Relaxed surfaces of Mg2Ti6C7 (Fm-3m)

Miller indices refer to the conventional cell with roughly a = 8.7 Å. A slab's termination, or an adsorbate's site, needn't be the most stable one. Unless it was free, the lattice is the bulk crystal's, which may come from another functional.

A (111) slab (42 C, 12 Mg and 36 Ti atoms, net moment 5.7 μB), relaxed in r2SCAN:
90
Lattice="6.1894 0 0 0 10.7203 0 0 0 29.8608" pbc="T T F"
C 1.918 2.423 7.167
C 3.01 1.777 7.322
C 6.167 7.178 8.162
Mg 0.096 3.495 8.425
Mg 3.025 8.932 8.643
Ti 4.53 0.933 8.806
Ti 3.02 3.545 8.842
Ti 1.6 6.191 8.811
Ti 4.531 6.184 8.789
Ti 6.127 9.085 8.802
Ti 1.45 0.939 8.856
C 6.099 1.787 9.732
C 4.643 4.393 9.666
C 4.55 9.889 9.741
C 1.511 4.422 9.772
C 3.066 7.152 9.768
C 6.15 7.162 9.776
C 1.504 9.87 9.763
C 3.03 1.791 10.012
Mg 6.127 0.021 11.15
Mg 3.066 5.341 11.138
Ti 4.66 8.003 11.147
Ti 3.034 0.075 11.209
Ti 4.537 2.641 11.213
Ti 1.554 2.662 11.232
Ti 6.161 5.43 11.15
Ti 1.439 8.015 11.151
C 4.606 6.244 12.347
C 1.481 0.891 12.414
C 4.603 0.892 12.406
C 3.057 3.582 12.397
C 1.509 6.25 12.355
C 6.142 8.937 12.358
Mg 6.146 7.141 13.631
Ti 6.144 1.732 13.721
Mg 3.049 1.793 13.674
Ti 1.551 4.499 13.71
Ti 4.562 4.495 13.71
Ti 3.052 7.091 13.685
Ti 1.45 9.853 13.697
Ti 4.643 9.852 13.696
C 3.047 0 14.93
C 6.14 0 14.93
C 1.503 2.69 14.944
C 3.056 5.36 14.93
C 6.149 5.36 14.93
C 1.503 8.03 14.917
C 4.596 8.032 14.911
C 4.596 2.688 14.95
Ti 6.144 8.988 16.14
Ti 1.45 0.867 16.164
Ti 4.643 0.869 16.165
Ti 3.052 3.629 16.176
Mg 6.146 3.58 16.23
Ti 1.551 6.222 16.151
Ti 4.562 6.225 16.15
Mg 3.049 8.928 16.186
C 1.481 9.829 17.447
C 6.142 1.783 17.502
C 1.509 4.47 17.506
C 4.606 4.477 17.514
C 3.057 7.138 17.464
C 4.603 9.829 17.455
Ti 1.554 8.059 18.629
Ti 4.537 8.08 18.648
Ti 1.439 2.705 18.71
Ti 4.66 2.717 18.713
Ti 6.161 5.291 18.711
Mg 3.066 5.379 18.723
Ti 3.034 10.645 18.652
Mg 6.127 10.699 18.711
C 3.03 8.93 19.848
C 4.55 0.832 20.12
C 1.504 0.851 20.098
C 3.066 3.568 20.092
C 6.15 3.559 20.085
C 1.511 6.298 20.089
C 6.099 8.933 20.129
C 4.643 6.328 20.195
Ti 3.02 7.175 21.019
Ti 1.45 9.782 21.005
Ti 6.127 1.635 21.059
Ti 1.6 4.529 21.05
Ti 4.531 4.536 21.072
Ti 4.53 9.788 21.055
Mg 3.025 1.788 21.217
Mg 0.096 7.226 21.436
C 6.167 3.543 21.699
C 3.01 8.943 22.539
C 1.918 8.297 22.694

A (111) slab (21 C, 6 Mg and 18 Ti atoms, net moment 0.8 μB), relaxed in r2SCAN with the first 15 atoms held:
45
Lattice="6.1894 0 0 -3.0947 5.3602 0 0 0 28.5974" pbc="T T F"
C 0 1.787 12.404
C -1.547 4.467 12.404
C 1.547 4.467 12.404
Mg 0 0 13.667
Ti -1.506 2.704 13.701
Ti 1.506 2.704 13.701
Ti 0 5.312 13.701
C 1.547 0.893 14.93
C 4.642 0.893 14.93
C 0 3.573 14.93
C 3.095 3.573 14.93
Ti 0 1.835 16.16
Mg 3.095 1.787 16.194
Ti -1.506 4.443 16.16
Ti 1.506 4.443 16.16
C 0.726 0.419 7.229
C 5.464 0.419 7.229
C 3.095 4.522 7.229
Mg 3.095 1.787 8.472
Ti 0 1.796 8.812
Ti -1.539 4.462 8.812
Ti 1.539 4.462 8.812
C 3.095 0.021 9.753
C 1.566 2.67 9.753
C 4.624 2.67 9.753
C 0 0 9.969
Mg 0 3.573 11.123
Ti 1.498 0.865 11.166
Ti 4.691 0.865 11.166
Ti 3.095 3.63 11.166
C -1.545 2.681 17.478
C 1.545 2.681 17.478
C 0 5.358 17.478
Ti 1.613 0.931 18.664
Ti 4.577 0.931 18.664
Ti 3.095 3.498 18.664
Mg 0 3.573 18.698
C 3.095 1.787 19.992
C 0 1.792 20.128
C -1.543 4.464 20.128
C 1.543 4.464 20.128
Ti -1.513 2.7 21.026
Ti 1.513 2.7 21.026
Ti 0 5.32 21.026
Mg 0 0 21.295
